Relaxed structures from a DFT study of interstitial H in amorphous In-Ga-Zn oxide (In:Ga:Zn = 4:2:3)

They can include metastable forms and reference structures, such as a clean host or a free molecule. Learned potentials proposed many of the starting structures, and made any amorphous part.

A periodic cell (Ga16HIn32O96Zn24, charge -1), relaxed in r2SCAN:
169
Lattice="13.0345 0 0 0 13.0345 0 0 0 13.0345" pbc="T T T"
Zn 8.835 0.136 0.003
In 12.627 6.381 0.194
In 8.268 3.998 0.436
O 10.71 7.53 0.359
O 12.946 4.339 0.585
O 5.695 0.407 0.735
O 0.08 1.125 0.696
O 7.658 8.474 0.734
Zn 8.974 6.942 0.945
O 8.064 11.578 0.871
O 6.238 3.458 1.012
O 12.367 10.441 1.042
Zn 1.014 9.408 1.153
O 8.331 1.548 1.436
In 3.308 6.314 1.364
O 4.791 10.013 1.408
In 12.008 12.453 1.393
Zn 11.221 9.012 1.503
O 3.042 0.72 1.645
Ga 6.508 1.739 1.668
In 6.074 11.624 1.688
O 5.627 6.554 1.849
O 12.98 7.751 1.794
Ga 1.333 1.105 2.012
O 11.169 2.933 2.004
O 8.783 5.315 2.094
O 3.425 4.434 2.316
Zn 5.33 4.519 2.366
H 5.966 7.092 2.588
Zn 7.791 9.016 2.61
O 1.969 10.215 2.563
Zn 9.099 11.435 2.63
Zn 12.733 3.74 2.679
O 9.817 9.518 2.726
In 9.777 1.794 2.946
O 0.426 12.753 2.989
O 10.462 12.76 2.975
Zn 3.795 10.249 3.135
O 1.155 2.488 3.199
Zn 4.099 0.717 3.316
O 5.794 1.69 3.338
O 7.34 10.813 3.277
O 4.82 11.908 3.482
Ga 7.872 5.571 3.641
In 0.089 6.981 3.7
O 7.443 7.472 3.685
Ga 0.95 11.165 3.743
Ga 3.198 7.546 3.828
O 6.285 4.71 4.043
O 0.518 4.995 3.957
In 2.552 3.999 4.137
O 8.55 3.022 4.261
O 4.351 8.865 4.444
In 10.693 9.391 4.632
O 12.647 10.15 4.595
O 11.402 7.407 4.71
Zn 0.989 1.362 4.845
O 10.934 1.855 4.788
O 1.553 7.889 4.79
Zn 6.157 11.18 4.753
O 2.971 0.926 4.882
O 3.367 5.991 4.91
In 6.5 2.621 5.045
O 2.106 11.067 5.184
O 8.552 5.805 5.35
O 9.85 11.182 5.317
In 11.129 12.848 5.269
Ga 9.985 3.307 5.411
O 4.244 3.351 5.368
O 11.116 4.762 5.5
Ga 7.581 7.836 5.503
Ga 10.251 6.471 5.83
Zn 3.434 12.281 5.756
O 0.045 0.072 5.864
O 1.436 3.112 5.851
In 5.146 5.285 5.862
O 6.987 9.648 5.895
O 9.336 8.357 5.984
In 1.157 9.473 6.083
O 7.017 0.887 6.208
In 13.026 4.506 6.306
O 6.109 7.149 6.425
O 5.058 11.397 6.393
In 4.989 9.089 6.529
Zn 2.523 6.67 6.629
In 3.169 2.159 6.805
O 6.541 3.882 6.769
In 8.607 10.601 6.865
O 2.931 8.628 7.067
O 10.389 0.142 7.238
O 9.353 3.242 7.155
Zn 8.157 5.036 7.234
O 0.823 6.108 7.314
O 2.899 0.087 7.519
In 8.589 1.162 7.61
O 3.97 5.678 7.625
O 9.768 6.234 7.621
In 0.978 12.475 7.632
O 0.363 10.494 7.697
In 5.747 12.937 7.694
O 4.903 1.879 8.077
O 12.259 3.924 8.243
O 7.84 12.128 8.177
Ga 9.9 7.872 8.511
O 9.223 9.623 8.545
Ga 6.116 3.344 8.584
Ga 10.52 3.598 8.619
O 11.744 7.935 8.579
O 2.376 2.889 8.672
O 5.207 8.892 8.758
Ga 11.257 0.352 8.873
O 7.066 5.176 8.855
O 0.018 0.678 9.028
O 7.358 2.027 9.113
Zn 2.963 4.785 9.114
In 5.332 6.373 9.136
In 3.066 8.794 9.149
Zn 12.796 9.451 9.163
O 10.259 1.832 9.307
In 0.058 6.418 9.325
Zn 0.556 3.017 9.381
O 5.238 12.338 9.622
Zn 3.748 1.977 9.794
O 4.819 4.136 9.801
O 1.208 8.158 9.87
O 2.514 10.678 9.885
O 10.751 11.99 9.918
O 9.625 4.284 10.004
O 3.522 6.908 10.028
In 8.785 11.249 9.992
O 1.315 4.898 10.177
O 9.374 7.427 10.229
Ga 6.087 9.057 10.403
Ga 3.598 12.05 10.384
In 8.225 5.709 10.567
O 6.583 7.251 10.624
Zn 6.413 0.438 10.713
In 8.751 2.395 10.739
O 2.67 0.593 10.785
O 12.315 9.768 11.016
O 7.203 10.343 10.984
Zn 0.711 0.681 11.069
O 8.239 0.254 11.166
O 12.17 6.62 11.242
O 5.126 1.708 11.284
O 0.137 2.556 11.305
In 10.846 8.284 11.369
Zn 1.155 10.428 11.376
O 7.289 3.733 11.53
Zn 2.312 7.368 11.465
Ga 11.428 11.428 11.605
O 9.871 10.201 11.759
O 0.184 12.051 11.771
O 4.939 8.833 11.875
In 5.172 3.804 11.963
In 1.519 4.106 12.149
O 3.93 11.745 12.209
O 9.794 2.873 12.515
O 3.204 3.018 12.46
O 7.98 5.972 12.643
O 2.199 9.237 12.613
In 3.797 0.886 12.745
O 4.59 5.731 12.691
Zn 8.177 10.024 12.705
In 6.125 7.172 12.814
Ga 3.919 10.019 12.842
O 10.731 12.773 12.828
O 1.751 6.201 12.883
In 11.768 2.597 13.004

A periodic cell (Ga16HIn32O96Zn24, charge -1), relaxed in HSE06:
169
Lattice="13.0345 0 0 0 13.0345 0 0 0 13.0345" pbc="T T T"
Zn 8.823 0.116 0.002
In 12.654 6.387 0.2
In 8.259 4.02 0.418
O 10.735 7.527 0.356
O 12.954 4.351 0.566
O 0.022 1.138 0.723
O 7.671 8.461 0.724
O 5.679 0.417 0.778
Zn 8.99 6.937 0.923
O 8.04 11.553 0.859
O 6.264 3.451 1.019
O 12.391 10.433 1.068
Zn 1.034 9.394 1.176
In 3.323 6.302 1.372
O 4.799 10.031 1.409
In 12.001 12.437 1.39
O 8.336 1.498 1.467
Zn 11.234 9.009 1.506
O 3.015 0.736 1.627
Ga 6.526 1.74 1.69
In 6.074 11.63 1.693
O 5.635 6.548 1.84
O 12.994 7.726 1.808
Ga 1.308 1.106 2.006
O 11.153 2.977 2.01
O 8.757 5.318 2.078
O 3.429 4.443 2.341
Zn 5.335 4.505 2.371
H 5.972 7.086 2.574
Zn 7.799 9.028 2.593
O 1.975 10.191 2.594
Zn 9.097 11.444 2.608
Zn 12.735 3.742 2.693
O 9.83 9.53 2.726
In 9.788 1.806 2.94
O 0.429 12.734 2.965
O 10.46 12.77 2.978
Zn 3.806 10.254 3.133
O 1.152 2.488 3.195
Zn 4.094 0.727 3.296
O 5.784 1.725 3.348
O 7.342 10.824 3.274
O 4.823 11.919 3.476
Ga 7.856 5.589 3.627
In 0.093 6.986 3.719
O 7.436 7.481 3.668
Ga 0.94 11.156 3.739
Ga 3.2 7.544 3.845
O 0.522 5.006 3.96
O 6.284 4.716 4.052
In 2.544 4.012 4.15
O 8.551 3.001 4.267
O 4.335 8.876 4.463
In 10.701 9.398 4.624
O 12.66 10.116 4.588
O 11.4 7.41 4.703
Zn 6.148 11.185 4.749
Zn 0.998 1.364 4.845
O 10.926 1.867 4.781
O 1.552 7.878 4.814
O 2.977 0.938 4.876
O 3.368 5.996 4.928
In 6.511 2.633 5.047
O 2.082 11.093 5.189
O 8.562 5.793 5.323
In 11.101 12.876 5.273
Ga 9.978 3.315 5.411
O 4.223 3.371 5.386
O 9.886 11.178 5.352
O 11.12 4.762 5.521
Ga 7.567 7.855 5.477
O 0.017 0.077 5.843
Ga 10.24 6.477 5.809
Zn 3.424 12.29 5.76
O 1.427 3.118 5.85
In 5.138 5.29 5.871
O 9.32 8.369 5.931
O 6.976 9.66 5.898
In 1.178 9.484 6.074
O 7.014 0.909 6.224
In 13.017 4.492 6.331
O 6.106 7.155 6.389
O 5.055 11.416 6.394
In 4.993 9.084 6.539
Zn 2.519 6.677 6.641
In 3.164 2.155 6.796
O 6.527 3.887 6.768
In 8.609 10.578 6.851
O 2.935 8.634 7.073
O 10.378 0.182 7.237
O 9.346 3.241 7.154
Zn 8.144 5.049 7.223
O 0.842 6.06 7.351
O 2.85 0.104 7.5
In 8.578 1.166 7.614
O 3.977 5.69 7.646
O 9.742 6.265 7.594
In 0.943 12.484 7.6
O 0.389 10.495 7.687
In 5.761 12.931 7.687
O 4.897 1.87 8.069
O 12.243 3.868 8.232
O 7.852 12.11 8.159
Ga 9.92 7.861 8.521
O 9.24 9.606 8.52
Ga 6.113 3.332 8.575
Ga 10.506 3.575 8.619
O 11.76 7.914 8.584
O 2.366 2.864 8.668
O 5.199 8.951 8.752
Ga 11.232 0.351 8.878
O 7.06 5.167 8.858
O 13.027 0.641 9.025
O 7.357 2.027 9.112
Zn 2.945 4.739 9.071
In 3.079 8.811 9.145
Zn 12.803 9.445 9.145
In 5.306 6.305 9.205
O 10.242 1.827 9.324
In 0.097 6.441 9.346
Zn 0.546 3.023 9.394
O 5.228 12.368 9.609
Zn 3.745 1.943 9.783
O 4.816 4.13 9.799
O 1.228 8.171 9.864
O 2.535 10.671 9.916
O 10.723 11.987 9.915
O 9.618 4.279 9.999
In 8.788 11.212 9.962
O 3.545 6.966 10.055
O 1.326 4.896 10.176
O 9.405 7.411 10.232
Ga 6.08 9.045 10.389
Ga 3.609 12.046 10.398
In 8.232 5.711 10.547
O 6.583 7.244 10.61
Zn 6.412 0.452 10.704
O 2.672 0.58 10.804
In 8.744 2.399 10.75
O 7.214 10.326 10.947
O 12.312 9.769 10.998
Zn 0.705 0.671 11.056
O 8.231 0.284 11.176
O 5.117 1.711 11.295
O 0.14 2.556 11.319
O 12.211 6.639 11.255
In 10.866 8.274 11.372
Zn 1.151 10.431 11.383
O 7.28 3.73 11.532
Zn 2.324 7.393 11.483
Ga 11.414 11.415 11.592
O 9.871 10.169 11.733
O 0.163 12.05 11.773
O 4.982 8.836 11.899
In 5.171 3.793 11.965
In 1.526 4.108 12.144
O 3.962 11.747 12.212
O 9.788 2.887 12.527
O 3.205 3.027 12.463
O 7.993 5.975 12.614
O 2.216 9.25 12.622
O 4.62 5.718 12.696
Zn 8.171 10.015 12.679
In 3.803 0.89 12.751
In 6.141 7.163 12.81
Ga 3.94 10.021 12.841
O 10.708 12.7 12.847
O 1.773 6.196 12.887
In 11.763 2.636 13.018

A periodic cell (Ga16In32O96Zn24), relaxed in r2SCAN:
168
Lattice="13.0345 0 0 0 13.0345 0 0 0 13.0345" pbc="T T T"
Zn 8.828 0.145 0.033
In 12.661 6.353 0.155
In 8.283 3.921 0.441
O 10.747 7.47 0.351
O 12.954 4.303 0.498
In 3.505 5.451 0.539
O 0.124 1.086 0.657
O 7.696 8.411 0.703
O 5.71 0.404 0.795
Zn 8.995 6.873 0.921
O 8.079 11.58 0.89
O 6.161 3.53 1.049
O 12.377 10.415 1.068
Zn 1.03 9.405 1.157
O 8.292 1.639 1.415
O 5.097 6.515 1.415
O 4.792 10.031 1.396
In 12.011 12.432 1.4
Zn 11.213 8.989 1.464
O 3.051 0.715 1.641
Ga 6.455 1.813 1.698
O 0.033 7.697 1.746
In 6.103 11.614 1.713
Ga 1.338 1.09 2.005
O 11.209 2.872 2.023
O 8.736 5.284 2.073
O 3.439 4.524 2.408
Zn 5.362 4.846 2.435
Zn 12.766 3.718 2.643
Zn 7.715 8.918 2.575
O 1.978 10.218 2.582
O 9.809 9.45 2.687
Zn 9.108 11.36 2.663
In 9.746 1.783 2.938
O 10.449 12.746 2.937
O 0.44 12.74 2.993
Zn 3.812 10.217 3.092
O 1.177 2.476 3.182
O 7.325 10.717 3.246
Zn 4.123 0.691 3.319
O 5.806 1.654 3.379
O 4.817 11.883 3.494
Ga 7.921 5.532 3.686
In 0.098 6.935 3.654
O 7.601 7.436 3.728
Ga 0.94 11.141 3.766
O 0.534 4.971 3.947
O 6.27 4.785 4.102
O 8.513 3.122 4.182
In 2.565 4.025 4.156
O 1.427 8.117 4.646
O 4.488 9.067 4.58
In 10.63 9.312 4.6
O 12.511 10.279 4.609
O 11.444 7.371 4.722
Zn 6.179 11.098 4.728
Zn 0.988 1.347 4.81
O 10.764 1.774 4.83
O 2.963 0.853 4.863
Ga 3.21 7.872 4.915
In 6.504 2.651 5.037
O 3.313 6.071 5.158
O 9.775 11.144 5.176
In 11.126 12.763 5.206
O 1.971 11.037 5.309
Ga 9.911 3.314 5.387
O 4.242 3.389 5.383
O 11.108 4.715 5.446
O 8.572 5.747 5.41
Ga 7.647 7.832 5.527
Zn 3.443 12.168 5.712
O 1.465 3.098 5.829
O 13.027 0.15 5.877
Ga 10.277 6.414 5.859
O 7.146 9.675 5.934
In 5.172 5.315 5.965
O 9.424 8.262 6.09
In 0.866 9.454 6.118
O 7.072 0.902 6.176
In 13.007 4.448 6.236
O 6.131 7.203 6.422
O 5.113 11.394 6.366
In 3.192 2.055 6.719
In 5.222 9.191 6.71
O 6.557 3.878 6.781
O 2.954 8.472 6.887
In 8.723 10.739 6.894
O 9.3 3.218 7.132
Zn 2.548 6.426 7.098
O 0.708 6.126 7.215
O 10.334 12.922 7.217
Zn 8.118 5.05 7.317
O 2.928 13.027 7.487
In 8.62 1.132 7.589
In 0.996 12.448 7.559
O 9.79 6.14 7.668
O 0.226 10.526 7.715
In 5.796 12.911 7.654
O 4.058 5.519 7.826
O 4.915 1.806 7.978
O 12.242 3.779 8.122
O 7.816 12.14 8.216
Ga 9.899 7.89 8.409
O 11.744 7.952 8.415
Ga 6.135 3.246 8.545
Ga 10.502 3.568 8.549
O 9.246 9.655 8.543
O 2.308 2.619 8.611
Ga 11.24 0.231 8.814
O 5.107 9.351 8.798
O 13.029 0.609 8.992
Zn 2.924 4.419 8.999
O 6.989 5.04 8.982
In 3.028 8.914 9.012
O 7.339 1.922 9.127
O 10.244 1.749 9.178
Zn 0.447 2.712 9.185
In 0.013 6.431 9.239
Zn 12.684 9.466 9.177
O 5.181 12.421 9.593
Zn 3.789 1.782 9.707
In 5.181 6.024 9.723
O 1.163 8.2 9.693
O 4.741 3.792 9.774
O 2.389 10.75 9.799
O 1.299 4.86 9.946
O 10.746 11.944 9.948
O 9.657 4.213 9.983
O 3.501 7.161 9.992
In 8.772 11.226 10.027
O 9.45 7.411 10.152
Ga 3.569 12.017 10.335
Ga 6.065 9.08 10.37
In 8.306 5.711 10.51
O 6.676 7.33 10.503
Zn 6.453 0.406 10.665
In 8.834 2.305 10.715
O 2.649 0.566 10.865
O 12.305 9.734 11.043
O 7.179 10.362 11.012
Zn 0.69 0.619 11.098
O 8.26 0.206 11.179
O 0.076 2.484 11.2
O 12.224 6.633 11.191
Zn 2.174 7.5 11.345
O 5.056 1.548 11.356
In 10.83 8.258 11.38
Zn 1.136 10.436 11.364
O 7.372 3.515 11.58
Ga 11.4 11.398 11.642
O 9.867 10.165 11.805
O 0.153 12.017 11.816
In 5.321 3.541 11.912
In 1.356 4.056 11.876
O 4.948 5.602 11.894
O 4.989 8.78 11.88
O 3.935 11.63 12.141
O 9.845 2.817 12.499
O 3.202 3.473 12.607
O 8.039 5.897 12.572
O 2.179 9.234 12.58
O 1.76 6.165 12.666
Zn 8.149 10.021 12.724
In 3.831 0.645 12.788
In 6.179 7.15 12.771
Ga 3.942 9.921 12.83
O 10.728 12.773 12.843
In 11.777 2.53 13.014
